Relaxed surfaces of Mn6Ni16Si7 (Fm-3m)

Miller indices refer to the conventional cell with roughly a = 11.2 Å. A slab's termination, or an adsorbate's site, needn't be the most stable one. Unless it was free, the lattice is the bulk crystal's, which may come from another functional.

A (111) slab (24 Mn, 64 Ni and 28 Si atoms), relaxed in r2SCAN with the first 58 atoms held:
116
Lattice="7.8075 0 0 0 13.5297 0 0 0 25.8875" pbc="T T F"
Ni 3.904 0.729 6.123
Ni 2.603 3.021 6.112
Ni 5.205 3.021 6.112
Mn 1.482 5.385 6.108
Mn 6.326 5.385 6.108
Ni 0 7.494 6.123
Ni 1.301 9.786 6.112
Ni 6.507 9.786 6.112
Mn 2.422 12.15 6.108
Mn 5.385 12.15 6.108
Mn 0 2.946 6.198
Mn 3.904 9.711 6.198
Ni 0 0.027 6.295
Ni 3.904 6.792 6.295
Si 1.936 1.148 7.127
Si 5.871 1.148 7.127
Si 3.904 4.539 7.103
Si 1.968 7.912 7.127
Si 5.84 7.912 7.127
Si 0 11.304 7.103
Ni 3.904 2.258 8.091
Ni 0 9.023 8.091
Ni 2.61 6.018 8.249
Ni 5.198 6.018 8.249
Ni 1.294 12.783 8.249
Ni 6.513 12.783 8.249
Ni 0 1.5 8.266
Ni 3.904 8.265 8.266
Mn 0 6.288 8.435
Mn 3.904 13.053 8.435
Mn 1.594 3.598 8.483
Mn 6.214 3.598 8.483
Mn 2.31 10.363 8.483
Mn 5.498 10.363 8.483
Ni 2.069 1.188 9.607
Ni 5.738 1.188 9.607
Ni 3.904 4.389 9.623
Ni 1.834 7.953 9.607
Ni 5.973 7.953 9.607
Ni 0 11.154 9.623
Ni 0 0.011 10.372
Si 0 2.259 10.364
Si 3.904 2.259 10.364
Ni 0 4.508 10.356
Si 1.952 5.642 10.364
Si 5.856 5.642 10.364
Ni 3.904 6.776 10.372
Si 0 9.024 10.364
Si 3.904 9.024 10.364
Ni 3.904 11.273 10.356
Si 1.952 12.407 10.364
Si 5.856 12.407 10.364
Ni 3.904 0.13 11.105
Ni 2.069 3.331 11.121
Ni 5.738 3.331 11.121
Ni 0 6.894 11.105
Ni 1.834 10.096 11.121
Ni 5.973 10.096 11.121
Mn 1.587 0.92 12.26
Mn 6.221 0.92 12.26
Mn 3.904 4.999 12.302
Mn 2.317 7.685 12.26
Mn 5.49 7.685 12.26
Mn 0 11.764 12.302
Ni 0 3.013 12.487
Ni 1.292 5.265 12.496
Ni 6.516 5.265 12.496
Ni 3.904 9.778 12.487
Ni 2.612 12.03 12.496
Ni 5.196 12.03 12.496
Ni 3.904 2.271 12.621
Ni 0 9.036 12.621
Si 3.904 0 13.562
Si 1.948 3.386 13.565
Si 5.86 3.386 13.565
Si 0 6.765 13.562
Si 1.956 10.151 13.565
Si 5.851 10.151 13.565
Ni 0 4.497 14.543
Ni 3.904 11.262 14.543
Ni 2.61 1.506 14.621
Ni 5.197 1.506 14.621
Ni 3.904 3.769 14.623
Ni 1.293 8.271 14.621
Ni 6.514 8.271 14.621
Ni 0 10.534 14.623
Mn 0 1.739 14.73
Mn 3.904 8.503 14.73
Mn 2.333 5.861 14.775
Mn 5.475 5.861 14.775
Mn 1.571 12.626 14.775
Mn 6.236 12.626 14.775
Ni 1.846 3.436 16.023
Ni 5.961 3.436 16.023
Ni 0 6.644 16.031
Ni 2.058 10.201 16.023
Ni 5.75 10.201 16.023
Ni 3.904 13.409 16.031
Ni 3.904 6.757 16.644
Ni 0 13.522 16.644
Si 1.948 1.122 16.767
Si 5.86 1.122 16.767
Ni 3.904 2.257 16.761
Si 3.904 4.514 16.768
Si 1.956 7.886 16.767
Si 5.851 7.886 16.767
Ni 0 9.021 16.761
Si 0 11.279 16.768
Si 0 4.508 16.884
Si 3.904 11.273 16.884
Ni 0 2.301 17.23
Ni 3.904 9.066 17.23
Ni 1.905 5.609 17.266
Ni 5.902 5.609 17.266
Ni 1.998 12.374 17.266
Ni 5.809 12.374 17.266

A (111) slab with O added as an adsorbate (24 Mn, 64 Ni, 1 O and 28 Si atoms, net moment 0.3 μB), relaxed in r2SCAN with the first 58 atoms held:
117
Lattice="7.8075 0 0 0 13.5297 0 0 0 25.8875" pbc="T T F"
Ni 1.905 5.611 6.125
Ni 5.903 5.611 6.125
Ni 1.999 12.376 6.125
Ni 5.808 12.376 6.125
Ni 0 2.305 6.162
Ni 3.904 9.07 6.162
Si 0 4.511 6.511
Si 3.904 11.276 6.511
Si 1.948 1.125 6.624
Si 5.86 1.125 6.624
Ni 3.904 2.259 6.631
Si 3.904 4.517 6.623
Si 1.956 7.889 6.624
Si 5.851 7.889 6.624
Ni 0 9.024 6.631
Si 0 11.281 6.623
Ni 3.904 6.76 6.743
Ni 0 13.525 6.743
Ni 1.846 3.439 7.371
Ni 5.962 3.439 7.371
Ni 0 6.647 7.363
Ni 2.058 10.204 7.371
Ni 5.75 10.204 7.371
Ni 3.904 13.412 7.363
Mn 2.332 5.864 8.612
Mn 5.475 5.864 8.612
Mn 1.571 12.628 8.612
Mn 6.236 12.628 8.612
Mn 0 1.74 8.66
Mn 3.904 8.505 8.66
Ni 2.61 1.51 8.77
Ni 5.197 1.51 8.77
Ni 3.904 3.771 8.767
Ni 1.293 8.275 8.77
Ni 6.514 8.275 8.77
Ni 0 10.536 8.767
Ni 0 4.5 8.854
Ni 3.904 11.265 8.854
Si 3.904 0.007 9.835
Si 1.952 3.389 9.835
Si 5.856 3.389 9.835
Si 0 6.772 9.835
Si 1.952 10.154 9.835
Si 5.856 10.154 9.835
Ni 3.904 2.272 10.768
Ni 0 9.037 10.768
Ni 0 3.003 10.901
Ni 1.304 5.275 10.892
Ni 6.504 5.275 10.892
Ni 3.904 9.768 10.901
Ni 2.6 12.04 10.892
Ni 5.208 12.04 10.892
Mn 1.575 0.915 11.121
Mn 6.233 0.915 11.121
Mn 3.904 5.017 11.075
Mn 2.329 7.68 11.121
Mn 5.478 7.68 11.121
Mn 0 11.781 11.075
Ni 3.904 0.128 12.289
Ni 2.071 3.337 12.272
Ni 5.737 3.337 12.272
Ni 0 6.895 12.29
Ni 1.833 10.099 12.273
Ni 5.974 10.099 12.273
Ni 0 0.011 13.01
Si 0 2.258 13.013
Si 3.904 2.261 13.027
Ni 0 4.51 13.043
Si 1.952 5.65 13.017
Si 5.855 5.65 13.017
Ni 3.904 6.773 13.012
Si 0 9.025 13.031
Si 3.904 9.024 13.012
Ni 3.904 11.273 13.037
Si 1.952 12.41 13.014
Si 5.856 12.41 13.014
Ni 2.075 1.192 13.803
Ni 5.732 1.192 13.803
Ni 3.904 4.389 13.794
Ni 1.828 7.96 13.812
Ni 5.979 7.96 13.812
Ni 0 11.151 13.793
Mn 1.601 3.593 14.891
Mn 6.206 3.593 14.891
Mn 0 6.314 14.948
Mn 2.308 10.37 14.902
Mn 5.499 10.37 14.902
Mn 3.904 13.05 14.952
Ni 0 1.536 15.138
Ni 3.904 8.263 15.118
Ni 1.293 12.787 15.135
Ni 6.514 12.787 15.135
Ni 2.589 6.008 15.153
Ni 5.219 6.008 15.153
Ni 3.904 2.252 15.298
Ni 0 9.039 15.308
Si 1.929 1.14 16.264
Si 5.878 1.14 16.264
Si 3.904 4.547 16.281
Si 1.983 7.905 16.281
Si 5.825 7.905 16.281
Si 0 11.33 16.308
Ni 0 0.043 17.096
Ni 3.904 6.782 17.098
Mn 0 2.921 17.243
Mn 3.904 9.724 17.171
Ni 3.904 0.725 17.262
Ni 2.641 2.993 17.263
Ni 5.167 2.993 17.263
Mn 1.522 5.4 17.337
Mn 6.285 5.4 17.337
Ni 0 7.578 17.267
Ni 1.304 9.796 17.269
Ni 6.504 9.796 17.269
Mn 2.42 12.153 17.278
Mn 5.387 12.153 17.278
O 0 4.58 18.148

A (111) slab (24 Mn, 64 Ni and 28 Si atoms), relaxed in r2SCAN with the first 58 atoms held:
116
Lattice="7.8075 0 0 0 13.5297 0 0 0 25.8875" pbc="T T F"
Ni 1.905 5.611 6.125
Ni 5.903 5.611 6.125
Ni 1.999 12.376 6.125
Ni 5.808 12.376 6.125
Ni 0 2.305 6.162
Ni 3.904 9.07 6.162
Si 0 4.511 6.511
Si 3.904 11.276 6.511
Si 1.948 1.125 6.624
Si 5.86 1.125 6.624
Ni 3.904 2.259 6.631
Si 3.904 4.517 6.623
Si 1.956 7.889 6.624
Si 5.851 7.889 6.624
Ni 0 9.024 6.631
Si 0 11.281 6.623
Ni 3.904 6.76 6.743
Ni 0 13.525 6.743
Ni 1.846 3.439 7.371
Ni 5.962 3.439 7.371
Ni 0 6.647 7.363
Ni 2.058 10.204 7.371
Ni 5.75 10.204 7.371
Ni 3.904 13.412 7.363
Mn 2.332 5.864 8.612
Mn 5.475 5.864 8.612
Mn 1.571 12.628 8.612
Mn 6.236 12.628 8.612
Mn 0 1.74 8.66
Mn 3.904 8.505 8.66
Ni 2.61 1.51 8.77
Ni 5.197 1.51 8.77
Ni 3.904 3.771 8.767
Ni 1.293 8.275 8.77
Ni 6.514 8.275 8.77
Ni 0 10.536 8.767
Ni 0 4.5 8.854
Ni 3.904 11.265 8.854
Si 3.904 0.007 9.835
Si 1.952 3.389 9.835
Si 5.856 3.389 9.835
Si 0 6.772 9.835
Si 1.952 10.154 9.835
Si 5.856 10.154 9.835
Ni 3.904 2.272 10.768
Ni 0 9.037 10.768
Ni 0 3.003 10.901
Ni 1.304 5.275 10.892
Ni 6.504 5.275 10.892
Ni 3.904 9.768 10.901
Ni 2.6 12.04 10.892
Ni 5.208 12.04 10.892
Mn 1.575 0.915 11.121
Mn 6.233 0.915 11.121
Mn 3.904 5.017 11.075
Mn 2.329 7.68 11.121
Mn 5.478 7.68 11.121
Mn 0 11.781 11.075
Ni 3.904 0.13 12.292
Ni 2.07 3.336 12.275
Ni 5.737 3.336 12.275
Ni 0 6.895 12.292
Ni 1.834 10.101 12.275
Ni 5.974 10.101 12.275
Ni 0 0.01 13.005
Si 0 2.261 13.012
Si 3.904 2.262 13.03
Ni 0 4.51 13.038
Si 1.952 5.647 13.016
Si 5.856 5.647 13.016
Ni 3.904 6.775 13.005
Si 0 9.028 13.03
Si 3.904 9.026 13.014
Ni 3.904 11.275 13.038
Si 1.952 12.412 13.017
Si 5.855 12.412 13.017
Ni 2.077 1.195 13.805
Ni 5.731 1.195 13.805
Ni 3.904 4.386 13.796
Ni 1.827 7.96 13.806
Ni 5.98 7.96 13.806
Ni 0 11.151 13.797
Mn 1.592 3.605 14.908
Mn 6.216 3.605 14.908
Mn 2.311 10.369 14.909
Mn 5.496 10.369 14.909
Mn 0 6.285 14.959
Mn 3.904 13.051 14.959
Ni 0 1.507 15.118
Ni 2.609 6.025 15.138
Ni 5.198 6.025 15.138
Ni 3.904 8.27 15.119
Ni 1.294 12.79 15.139
Ni 6.514 12.79 15.139
Ni 3.904 2.262 15.309
Ni 0 9.026 15.31
Si 1.934 1.153 16.269
Si 5.874 1.153 16.269
Si 3.904 4.547 16.292
Si 1.971 7.916 16.27
Si 5.837 7.916 16.27
Si 0 11.316 16.296
Ni 0 0.041 17.097
Ni 3.904 6.799 17.097
Mn 0 2.954 17.186
Mn 3.904 9.718 17.187
Ni 3.904 0.734 17.27
Ni 2.605 3.027 17.283
Ni 5.203 3.027 17.283
Mn 1.482 5.392 17.282
Mn 6.325 5.392 17.282
Ni 0 7.499 17.27
Ni 1.299 9.791 17.282
Ni 6.509 9.791 17.282
Mn 2.421 12.157 17.282
Mn 5.387 12.157 17.282
